Relaxed surfaces of InK3Zn7Sn6Sb10 (R3c)

Miller indices refer to the conventional cell with roughly a = 16.7 Å, c = 20.6 Å. A slab's termination, or an adsorbate's site, needn't be the most stable one. Unless it was free, the lattice is the bulk crystal's, which may come from another functional.

A (01-12) slab (4 In, 12 K, 40 Sb, 24 Sn and 28 Zn atoms), relaxed in r2SCAN with the first 54 atoms held:
108
Lattice="11.8031 0 0 0 16.6596 0 0 0 32.2976" pbc="T T F"
Zn 7.926 2.868 12.002
Zn 2.025 5.461 12.002
Sb 9.527 1.013 12.95
Sb 3.625 7.317 12.95
Sb 2.162 0.984 13.027
Sb 8.063 7.346 13.027
Sb 5.924 3.566 13.552
Sb 0.022 4.764 13.552
Zn 11.723 2.107 14.095
Zn 5.821 6.223 14.095
K 5.914 10.379 14.142
K 0.012 14.611 14.142
Sb 1.326 10.971 14.479
Sb 7.228 14.018 14.479
Sb 10.276 10.881 14.6
Sb 4.374 14.108 14.6
Zn 3.738 0 14.914
Zn 9.639 8.33 14.914
Sn 2.233 8.344 15.242
Sn 8.135 16.646 15.242
Sb 5.763 1.567 15.588
Sb 11.665 6.762 15.588
K 2.824 4.042 16.142
K 8.726 4.288 16.142
Zn 2.816 12.501 16.156
Zn 8.718 12.489 16.156
Sn 11.586 1.542 16.691
Sn 5.684 6.788 16.691
Sb 2.179 0 17.106
Sb 8.08 8.33 17.106
Zn 3.747 8.39 17.424
Zn 9.649 16.6 17.424
Sb 4.391 10.923 17.692
Sb 10.293 14.067 17.692
Sn 7.277 11 17.823
Sn 1.376 13.989 17.823
K 11.618 10.322 18.199
K 5.717 14.667 18.199
Zn 5.79 2.052 18.271
Zn 11.691 6.278 18.271
Sb 11.723 3.606 18.709
Sb 5.821 4.724 18.709
Sb 8.051 0.924 19.262
Sb 2.149 7.406 19.262
Sn 3.552 1.129 19.372
Sn 9.454 7.201 19.372
In 0.22 0 19.86
In 6.122 8.33 19.86
Zn 1.894 2.928 20.304
Sn 9.368 3.261 20.317
Sn 3.467 5.069 20.317
Zn 7.796 5.402 20.304
Sn 3.487 11.605 20.331
Sn 9.388 13.385 20.331
Sn 0.075 10.028 7.986
Sn 5.803 14.977 8.075
K 3.091 12.065 8.2
Sb 8.248 16.55 8.517
Zn 8.663 4.16 8.597
Sb 2.459 8.301 8.596
Sb 4.322 2.741 9.169
Zn 4.24 0.094 9.309
Sn 1.613 5.521 9.289
Sb 10.486 5.812 9.35
Zn 10.221 8.472 9.301
Sn 7.112 2.354 9.559
K 5.496 6.238 9.961
K 11.781 2.13 10.136
Sb 11.775 11.881 10.281
Sb 5.865 13.069 10.319
Zn 11.76 14.515 10.445
Zn 5.872 10.406 10.496
Sb 8.175 9.198 10.861
Sb 2.243 15.79 10.86
Sn 3.507 9.456 11.045
Sn 9.418 15.556 10.977
In 0.594 8.028 11.229
In 6.311 16.25 11.295
Sn 3.554 3.258 11.889
Sn 9.438 5.069 11.926
Zn 1.887 11.313 11.947
Sn 9.444 11.563 11.916
Sn 3.503 13.424 11.945
Zn 7.845 13.667 11.952
Zn 7.873 11.2 20.362
Zn 2.002 13.8 20.35
Sb 2.127 9.3 21.395
Sb 9.368 9.274 21.386
Sb 3.489 15.699 21.387
Sb 8.076 15.717 21.414
Zn 11.622 10.489 21.912
Sb 5.881 11.839 21.929
Sb 11.802 13.157 21.909
Zn 5.752 14.509 21.909
K 5.987 2.299 21.964
K 11.567 6.002 21.966
Sb 1.18 2.281 22.769
Zn 10.081 0.087 22.891
Sb 7.254 5.553 22.946
Sb 4.461 5.973 22.86
Zn 4.121 8.587 22.963
Sb 10.192 2.723 23.072
Zn 2.759 4.153 23.502
Sn 8.166 8.221 23.883
K 8.922 12.114 23.952
Sn 2.283 16.461 23.987
Sb 11.557 14.951 24.088
Sb 5.832 10.073 24.168

A (0001) slab (4 In, 12 K, 40 Sb, 24 Sn and 28 Zn atoms), relaxed in r2SCAN with the first 49 atoms held:
108
Lattice="16.6596 0 0 -8.3298 14.4276 0 0 0 29.9719" pbc="T T F"
Sn 7.201 2.377 12.25
Sn 11 5.048 12.25
Sn 6.788 7.003 12.25
Sb 0.924 3.584 12.974
Sb -5.688 11.836 12.974
Sb 4.764 13.436 12.974
Sn 3.261 1.899 13.07
Sn 13.385 1.875 13.07
Sn 8.344 10.654 13.07
Zn 2.052 6.001 13.476
K -1.993 6.102 13.461
Zn -4.159 9.65 13.476
K 4.042 9.651 13.461
K -2.049 13.102 13.461
Zn 2.107 13.204 13.476
Sb 9.343 1.23 13.815
Sb 4.724 5.722 13.815
Sb 10.923 7.476 13.815
Zn 11.198 3.084 13.971
Zn 5.402 3.188 13.971
Zn 8.39 8.156 13.971
In 8.33 4.809 14.579
Sb 0 9.618 14.621
Sb -0.984 2.378 14.727
Sb 6.762 12.387 14.727
Sb -5.779 14.091 14.727
Zn 0 0 15.351
Sn 1.129 7.186 15.671
Sn -2.671 9.857 15.671
Sn 1.542 11.812 15.671
Sb 5.688 2.217 16.394
Sb 11.895 3.818 16.394
Sb 7.406 8.393 16.394
Sn 8.316 1.036 16.49
Sn 5.069 6.708 16.49
Sn 11.605 6.684 16.49
Zn 4.159 0.032 16.897
K 12.618 0.033 16.881
K 2.049 3.484 16.881
Zn 14.553 3.586 16.897
Zn 6.278 10.81 16.897
K 10.322 10.911 16.881
Sb -1.013 6.04 17.236
Sb 3.606 10.531 17.236
Sb -2.593 12.285 17.236
Zn -2.868 7.893 17.391
Zn 2.928 7.997 17.391
Zn -0.06 12.965 17.391
In 0 9.618 18
Sb 0 0 7.436
Sn 13.927 0.348 8.532
Sn 1.668 2.192 8.532
Sn 9.394 11.887 8.532
Sb -2.566 7.192 9.478
Sb 3.384 8.609 9.478
Sb -0.818 13.054 9.478
Sn -0.128 5.753 9.641
Sn 3.412 11.44 9.641
Sn -3.283 11.662 9.641
K 10.527 1.024 10.244
K 3.953 4.799 10.244
K 10.51 8.604 10.244
Sb 3.609 0.924 10.385
Sb 14.055 2.664 10.385
Sb 7.325 10.84 10.385
In 0 0 10.465
Zn 6.247 0.686 10.474
Zn 0.04 2.949 10.53
Zn 12.942 5.068 10.474
Zn 5.8 8.674 10.474
Zn -5.796 12.918 10.53
Zn 5.756 12.988 10.53
Sb 8.33 4.809 11.029
Sb 1.463 7.527 11.326
Sb -2.543 9.397 11.326
Sb 1.08 11.931 11.326
Zn 0 9.618 11.952
Sb 0 0 18.014
Sb 9.935 2.75 18.166
Sb 5.744 4.448 18.166
Zn 8.33 4.809 18.247
Sb 9.31 7.229 18.166
Sn 2.641 0.326 19.074
Sn 15.057 2.124 19.074
Sn 7.292 11.977 19.074
Sb 2.582 7.068 19.808
Sb -3.5 8.658 19.808
Sb 0.918 13.129 19.808
Zn 10.802 0.865 19.909
Zn 3.678 4.64 19.909
Zn 10.509 8.923 19.909
K 6.119 0.827 19.971
K 12.884 4.886 19.971
Sn -0.062 5.957 19.994
K 5.986 8.715 19.971
Sn 3.202 11.396 19.994
Sn -3.14 11.503 19.994
Zn 0.29 3.365 20.392
Zn -5.561 12.494 20.392
Zn 5.271 12.996 20.392
Sb 13.153 1.066 20.939
Sb 2.676 2.504 20.939
Sb 9.16 10.858 20.939
In 0 0 21.279
Zn 0 9.618 21.558
Sb -1.697 7.572 21.703
Sb 2.621 9.172 21.703
Sb -0.924 12.111 21.703

A (02-21) slab (4 In, 12 K, 40 Sb, 24 Sn and 28 Zn atoms), relaxed in r2SCAN with the first 49 atoms held:
108
Lattice="16.6596 0 0 -8.3298 14.5025 0 0 0 29.9182" pbc="T T F"
Zn 11.258 3.239 12.467
Zn 8.33 8.306 12.529
Zn 5.461 3.205 12.565
Sb 10.881 7.606 12.64
Sn 9.458 1.347 12.661
Sb 4.764 5.735 12.677
Zn -4.171 9.775 13.012
K 4.288 9.761 13.006
K -1.993 13.406 12.951
Zn 2.107 6.132 13.062
Zn 2.052 13.387 13.052
K -2.049 6.083 13.153
Sn 3.275 1.954 13.407
Sn 13.399 1.962 13.384
Sb 8.33 10.844 13.422
Sb 4.724 13.614 13.428
Sb 0.984 3.684 13.482
Sn -5.659 11.914 13.544
Sb 10.971 5.204 14.186
Sb 6.762 7.04 14.248
Sb 7.317 2.444 14.262
In 8.33 14.032 14.542
Zn -0.06 9.746 14.586
Sn 1.542 7.74 15.103
Sb -2.593 9.374 15.176
Sb 0.924 12.111 15.166
Sn 8.344 4.903 15.333
Zn 0 3.485 15.932
Zn 5.402 12.92 15.87
Sb 14.108 2.784 16.043
Zn -5.461 12.886 15.968
Sb 3.566 0.913 16.079
Sn 7.201 11.028 16.064
K 4.042 4.939 16.409
Zn 12.501 4.954 16.415
K 10.322 8.584 16.354
Zn 6.223 1.311 16.465
Zn 6.278 8.565 16.455
K 10.379 1.262 16.556
Sb 0 6.023 16.824
Sb 3.606 8.792 16.831
Sn -3.275 11.635 16.81
Sn 3.261 11.643 16.787
Sn -2.671 7.092 16.947
Sb -0.984 13.365 16.885
Sb 14.018 0.382 17.589
Sb 1.567 2.219 17.651
Sb 9.343 12.125 17.665
In 0 9.21 17.945
Sn 10.026 2.867 8.091
Sb 5.648 4.402 8.216
Sb 9.177 7.453 8.236
Zn 8.276 4.919 8.284
Sn -0.718 6.29 8.735
Sb 3.391 10.684 9.007
Sb -2.617 12.217 9.043
Zn -2.73 7.74 9.506
K 2.151 4.026 9.63
Zn 3.057 8.206 9.698
Zn -0.291 13.14 9.68
K 11.987 0.098 9.78
Sb 8.413 1.238 9.94
Sn 5.12 6.606 9.915
Sn 11.458 6.817 9.876
K -6.098 10.63 9.869
Sb 11.942 3.962 10.017
Zn -2.033 4.422 9.993
Zn 5.776 10.656 10.042
Zn -3.705 14.395 10.002
Sn 5.719 2.294 10.119
Sb 7.305 8.443 10.113
Sb 0.961 7.256 10.916
Sb -2.599 10.026 10.866
Sb 1.597 11.795 10.931
In 8.787 4.323 11.072
Zn -0.006 0.103 11.592
Sb -0.95 2.556 11.727
Sn 6.738 12.521 11.657
Sb -5.741 14.18 11.767
Sn -0.001 9.689 11.969
Zn 8.412 4.853 17.952
Sb 10.93 4.488 18.541
Sb 7.426 7.217 18.502
Sn 6.934 2.785 18.57
Sn -0.024 0.08 19.024
Zn 2.39 3.999 19.42
Zn 2.88 8.327 19.364
Zn 10.481 10.519 19.393
Sb 2.531 12.563 19.412
Zn -0.04 13.376 19.398
Zn 12.117 0.48 19.482
K -2.192 3.998 19.508
Sn 1.131 6.309 19.518
Zn -2.711 8.045 19.459
Sb -3.517 10.593 19.492
K 6.062 10.612 19.488
K 4.535 0.19 19.581
Sn 5.012 6.732 20.028
Sn 11.591 6.847 19.988
Sb 4.856 3.972 20.2
Sb 9.274 8.402 20.341
Sb 8.311 1.291 20.606
Sn 11.018 2.485 20.759
Sn 0.002 9.862 20.977
In 8.428 4.391 21.077
Sb 2.77 10.318 21.13
Sb -1.709 12.073 21.119
Sb -0.957 7.219 21.243

A (10-10) slab (6 In, 18 K, 60 Sb, 36 Sn and 42 Zn atoms), relaxed in r2SCAN with the first 54 atoms held:
162
Lattice="16.6596 0 0 0 20.5228 0 0 0 29.3329" pbc="T T F"
Sb 10.881 6.45 12.589
Sb 5.779 16.712 12.589
In 8.33 2.882 12.926
Zn 8.33 7.074 12.926
Sb 8.33 9.765 12.926
In 8.33 13.143 12.926
Zn 8.33 17.336 12.926
Sb 8.33 20.026 12.926
K 4.288 8.605 12.959
Zn 12.489 8.62 12.958
Zn 4.171 18.882 12.958
K 12.371 18.866 12.959
Sn 5.659 0.553 13.165
Sn 11 10.815 13.165
Sb 11.936 2.118 13.838
Sb 4.724 12.38 13.838
Sn 16.646 8.214 13.962
Sn 0.014 18.475 13.962
Zn 14.607 1.78 14.118
Zn 2.052 12.041 14.118
K 1.993 1.764 14.219
Sb 1.013 5.539 14.156
K 14.667 12.025 14.219
Sb 15.647 15.8 14.156
Sn 5.055 4.793 14.801
Sn 11.591 4.793 14.825
Sn 5.069 15.055 14.825
Sn 11.605 15.055 14.801
Sn 9.872 0.553 15.12
Sb 14.018 8.118 15.143
Sn 6.788 10.815 15.12
Sb 2.641 18.379 15.143
Sn 15.531 3.974 15.303
Sb 7.346 6.45 15.304
Sn 1.129 14.235 15.303
Sb 9.314 16.712 15.304
Sb 5.737 2.118 15.593
Sb 10.923 12.38 15.593
Sb 1.567 9.871 15.694
Sb 15.092 20.132 15.694
Zn 2.868 5.694 16.01
Zn 13.791 15.955 16.01
Zn 13.731 5.694 16.114
Zn 2.928 15.955 16.114
Zn 8.27 2.274 16.273
Zn 8.39 12.535 16.273
K 10.379 8.605 16.41
K 6.281 18.866 16.41
Sb 9.254 4.697 16.51
Zn 6.223 8.62 16.512
Sb 7.406 14.959 16.51
Zn 10.437 18.882 16.512
Sb 3.566 8.118 16.744
Sb 13.094 18.379 16.744
Sb 14.05 2.833 7.523
Sb 2.61 13.095 7.523
Sb 0.067 6.513 8.084
Sb 16.592 16.774 8.084
K 3.909 5.298 8.469
Sn 14.066 7.285 8.469
K 12.75 15.559 8.469
Sn 2.594 17.547 8.469
Zn 16.08 4.009 8.572
In 0.363 10.042 8.62
Zn 0.58 14.27 8.572
In 16.296 20.304 8.62
Zn 12.894 4.848 8.659
Zn 3.766 15.109 8.659
Sn 8.374 4.831 8.827
Sb 3.537 8.934 8.83
Sn 8.285 15.092 8.827
Sb 13.122 19.195 8.83
Sb 7.365 2.095 9.166
Sb 9.295 12.356 9.166
K 10.435 8.822 9.718
K 6.224 19.084 9.718
Zn 5.927 8.616 9.812
Zn 10.732 18.878 9.812
Sn 3.327 1.402 9.891
Sn 13.329 1.379 9.851
Sn 3.33 11.64 9.851
Sn 13.332 11.664 9.891
Sn 1.565 7.436 10.33
Sn 15.095 17.697 10.33
Sb 10.892 4.685 10.389
Sb 5.768 14.947 10.389
Sn 9.422 0.584 10.453
Sb 1.013 3.011 10.53
Sn 7.237 10.846 10.453
Sb 15.647 13.273 10.53
Sb 14.122 9.034 10.795
Sb 2.538 19.295 10.795
Sb 6.835 6.354 10.852
Sb 9.825 16.616 10.852
Zn 5.683 2.316 11.155
Zn 10.976 12.578 11.155
Zn 11.252 2.248 11.314
Zn 5.408 12.509 11.314
Zn 16.644 9.17 11.52
Zn 0.015 19.432 11.52
Sb 15.654 1.334 11.667
Zn 2.113 5.216 11.719
Sb 1.005 11.595 11.667
Zn 14.546 15.477 11.719
Sb 4.787 4.677 11.937
K 14.585 5.215 11.904
Sb 11.872 14.938 11.937
K 2.075 15.477 11.904
Sb 14.174 9.878 17.382
Sb 2.486 20.139 17.382
Zn 16.605 0.267 17.747
K 12.289 2.036 17.73
In 0.386 6.305 17.674
Zn 0.055 10.528 17.747
K 4.371 12.297 17.73
In 16.274 16.566 17.674
Zn 4.219 1.685 17.783
Sb 16.569 2.969 17.792
Zn 12.441 11.946 17.783
Sb 0.09 13.231 17.792
Sn 2.658 3.916 17.961
Sn 14.002 14.177 17.961
Sb 13.072 5.643 18.661
Sb 3.587 15.904 18.661
Sn 8.224 1.391 18.815
Sn 8.436 11.652 18.815
Sb 7.521 8.912 18.859
Sb 9.139 19.173 18.859
Zn 10.421 5.13 18.982
Zn 6.239 15.391 18.982
K 6.477 5.185 19.535
K 10.182 15.447 19.535
Sn 3.289 8.04 19.616
Sn 13.371 18.302 19.616
Sn 13.62 8.27 19.701
Sn 3.04 18.531 19.701
Sb 5.663 1.712 20.013
Sn 15.097 4.094 20.01
Sn 9.648 7.469 20.018
Sb 10.997 11.973 20.013
Sn 1.563 14.355 20.01
Sn 7.011 17.731 20.018
Sb 1.097 9.843 20.072
Sb 15.563 20.105 20.072
Zn 5.386 9.462 20.309
Zn 11.324 9.465 20.272
Zn 5.336 19.726 20.272
Zn 11.274 19.724 20.309
Sb 2.656 5.389 20.44
Sb 14.004 15.65 20.44
Sb 9.786 3.054 20.519
Sb 6.874 13.315 20.519
Zn 0.106 6.049 20.661
Zn 16.554 16.31 20.661
Zn 14.148 1.771 20.762
Zn 2.511 12.033 20.762
K 2.099 1.611 20.867
K 14.561 11.873 20.867
Sb 15.857 8.345 21.544
Sb 0.802 18.606 21.544
Sb 11.737 1.351 21.596
Sb 4.923 11.613 21.596
